Relaxed surfaces of AsP3In4 (I-42m)

Miller indices refer to the conventional cell with roughly a = 5.9 Å, c = 11.9 Å. A slab's termination, or an adsorbate's site, needn't be the most stable one. Unless it was free, the lattice is the bulk crystal's, which may come from another functional.

A (102) slab with O added as an adsorbate (4 As, 16 In, 1 O and 12 P atoms), relaxed in r2SCAN+rVV10 with the first 16 atoms held:
33
Lattice="5.9341 0 0 0 16.7826 0 0 0 20.7103" pbc="T T F"
As 2.995 2.106 5.621
P 2.981 6.273 5.733
P 2.988 10.517 5.716
P 2.964 14.664 5.734
In 1.707 4.22 6.442
In 1.806 8.4 6.396
In 1.745 12.578 6.45
In 1.745 16.754 6.439
In 4.318 2.093 7.914
In 4.281 6.246 7.931
In 4.284 10.531 7.916
In 4.345 14.686 7.885
P 5.795 0.004 8.113
As 5.799 8.39 8.114
P 5.796 12.588 8.124
P 5.789 4.184 8.152
P 2.83 2.111 10.062
P 2.831 6.278 10.099
P 2.832 10.492 10.087
As 2.865 14.692 10.119
In 1.317 0.044 10.236
In 1.335 4.192 10.301
In 1.388 8.385 10.318
In 1.317 12.557 10.296
In 4.717 6.325 11.77
In 4.719 10.47 11.755
In 4.586 2.177 11.871
In 4.725 14.557 11.938
P 5.861 0.024 12.425
P 0.013 8.401 12.469
P 0.066 12.489 12.532
As 0.057 4.224 12.633
O 0.905 0.109 13.571

A (102) slab with O added as an adsorbate (4 As, 16 In, 1 O and 12 P atoms), relaxed in r2SCAN+rVV10 with the first 16 atoms held:
33
Lattice="5.9341 0 0 0 16.7826 0 0 0 20.7103" pbc="T T F"
As 2.995 2.106 5.621
P 2.981 6.273 5.733
P 2.988 10.517 5.716
P 2.964 14.664 5.734
In 1.707 4.22 6.442
In 1.806 8.4 6.396
In 1.745 12.578 6.45
In 1.745 16.754 6.439
In 4.318 2.093 7.914
In 4.281 6.246 7.931
In 4.284 10.531 7.916
In 4.345 14.686 7.885
P 5.795 0.004 8.113
As 5.799 8.39 8.114
P 5.796 12.588 8.124
P 5.789 4.184 8.152
P 2.829 2.084 10.056
P 2.875 6.25 10.105
P 2.766 10.485 10.061
As 2.89 14.67 10.111
In 1.318 12.572 10.235
In 1.328 0.015 10.279
In 1.362 4.175 10.295
In 1.408 8.33 10.275
O 3.5 10.647 11.464
In 4.685 2.043 11.758
In 4.738 6.291 11.801
In 4.807 14.633 11.86
In 5.386 10.483 12.271
P 0.032 0.004 12.478
As 0.049 4.144 12.594
P 0.3 8.179 12.583
P 0.387 12.751 12.617

A (102) slab with O added as an adsorbate (4 As, 16 In, 1 O and 12 P atoms), relaxed in r2SCAN+rVV10 with the first 16 atoms held:
33
Lattice="5.9341 0 0 0 16.7826 0 0 0 20.7103" pbc="T T F"
As 2.995 2.106 5.621
P 2.981 6.273 5.733
P 2.988 10.517 5.716
P 2.964 14.664 5.734
In 1.707 4.22 6.442
In 1.806 8.4 6.396
In 1.745 12.578 6.45
In 1.745 16.754 6.439
In 4.318 2.093 7.914
In 4.281 6.246 7.931
In 4.284 10.531 7.916
In 4.345 14.686 7.885
P 5.795 0.004 8.113
As 5.799 8.39 8.114
P 5.796 12.588 8.124
P 5.789 4.184 8.152
P 2.727 2.122 9.988
P 2.861 6.306 10.133
P 2.854 10.523 10.075
As 2.851 14.701 10.102
In 1.285 0.029 10.244
In 1.419 8.418 10.305
In 1.331 12.562 10.28
In 1.277 4.265 10.398
In 4.739 10.575 11.732
In 4.361 1.664 11.791
In 4.79 6.514 11.764
In 4.797 14.643 11.807
P 0.083 8.574 12.472
P 0.073 12.589 12.506
P 0.059 16.746 12.499
O 4.523 3.399 12.825
As 0.037 4.423 12.803

A (102) slab with S added as an adsorbate (4 As, 16 In, 12 P and 1 S atoms), relaxed in r2SCAN+rVV10 with the first 16 atoms held:
33
Lattice="5.9341 0 0 0 16.7826 0 0 0 20.7103" pbc="T T F"
As 2.995 2.106 5.621
P 2.981 6.273 5.733
P 2.988 10.517 5.716
P 2.964 14.664 5.734
In 1.707 4.22 6.442
In 1.806 8.4 6.396
In 1.745 12.578 6.45
In 1.745 16.754 6.439
In 4.318 2.093 7.914
In 4.281 6.246 7.931
In 4.284 10.531 7.916
In 4.345 14.686 7.885
P 5.795 0.004 8.113
As 5.799 8.39 8.114
P 5.796 12.588 8.124
P 5.789 4.184 8.152
P 2.83 2.137 10.035
In 1.401 0.051 10.15
P 2.799 6.252 10.105
P 2.832 10.487 10.09
As 2.931 14.695 10.164
In 1.27 4.168 10.346
In 1.383 8.373 10.324
In 1.34 12.57 10.299
In 4.676 6.303 11.793
In 4.722 10.475 11.758
In 4.397 2.103 12.007
In 4.822 14.617 11.984
P 0.079 0.109 12.31
P 5.928 8.387 12.466
P 0.093 12.491 12.541
As 5.896 4.172 12.675
S 1.718 0.396 13.489

A (102) slab with S added as an adsorbate (4 As, 16 In, 12 P and 1 S atoms), relaxed in r2SCAN+rVV10 with the first 16 atoms held:
33
Lattice="5.9341 0 0 0 16.7826 0 0 0 20.7103" pbc="T T F"
As 2.995 2.106 5.621
P 2.981 6.273 5.733
P 2.988 10.517 5.716
P 2.964 14.664 5.734
In 1.707 4.22 6.442
In 1.806 8.4 6.396
In 1.745 12.578 6.45
In 1.745 16.754 6.439
In 4.318 2.093 7.914
In 4.281 6.246 7.931
In 4.284 10.531 7.916
In 4.345 14.686 7.885
P 5.795 0.004 8.113
As 5.799 8.39 8.114
P 5.796 12.588 8.124
P 5.789 4.184 8.152
P 2.776 2.102 9.993
P 2.849 6.272 10.141
P 2.844 10.526 10.076
As 2.849 14.717 10.102
In 1.282 0.048 10.248
In 1.42 8.411 10.319
In 1.331 12.577 10.283
In 1.283 4.185 10.359
In 4.798 6.525 11.74
In 4.73 10.615 11.733
In 4.795 14.708 11.81
In 4.328 1.782 11.927
P 0.057 0.033 12.495
P 0.055 8.597 12.472
P 0.061 12.635 12.501
As 0.23 4.56 12.813
S 4.099 3.727 13.343

A (102) slab (4 As, 16 In and 12 P atoms), relaxed in r2SCAN+rVV10 with the first 16 atoms held:
32
Lattice="5.9341 0 0 0 16.7826 0 0 0 20.7103" pbc="T T F"
As 2.995 2.106 5.621
P 2.981 6.273 5.733
P 2.988 10.517 5.716
P 2.964 14.664 5.734
In 1.707 4.22 6.442
In 1.806 8.4 6.396
In 1.745 12.578 6.45
In 1.745 16.754 6.439
In 4.318 2.093 7.914
In 4.281 6.246 7.931
In 4.284 10.531 7.916
In 4.345 14.686 7.885
P 5.795 0.004 8.113
As 5.799 8.39 8.114
P 5.796 12.588 8.124
P 5.789 4.184 8.152
P 2.824 2.109 10.059
P 2.829 6.291 10.098
P 2.829 10.489 10.086
As 2.834 14.687 10.096
In 1.315 0.046 10.276
In 1.353 4.201 10.293
In 1.379 8.391 10.323
In 1.318 12.547 10.294
In 4.678 2.076 11.766
In 4.714 6.327 11.769
In 4.713 10.501 11.758
In 4.775 14.679 11.813
P 0.018 0.021 12.473
P 5.933 8.417 12.473
P 0.022 12.563 12.494
As 0.03 4.192 12.589
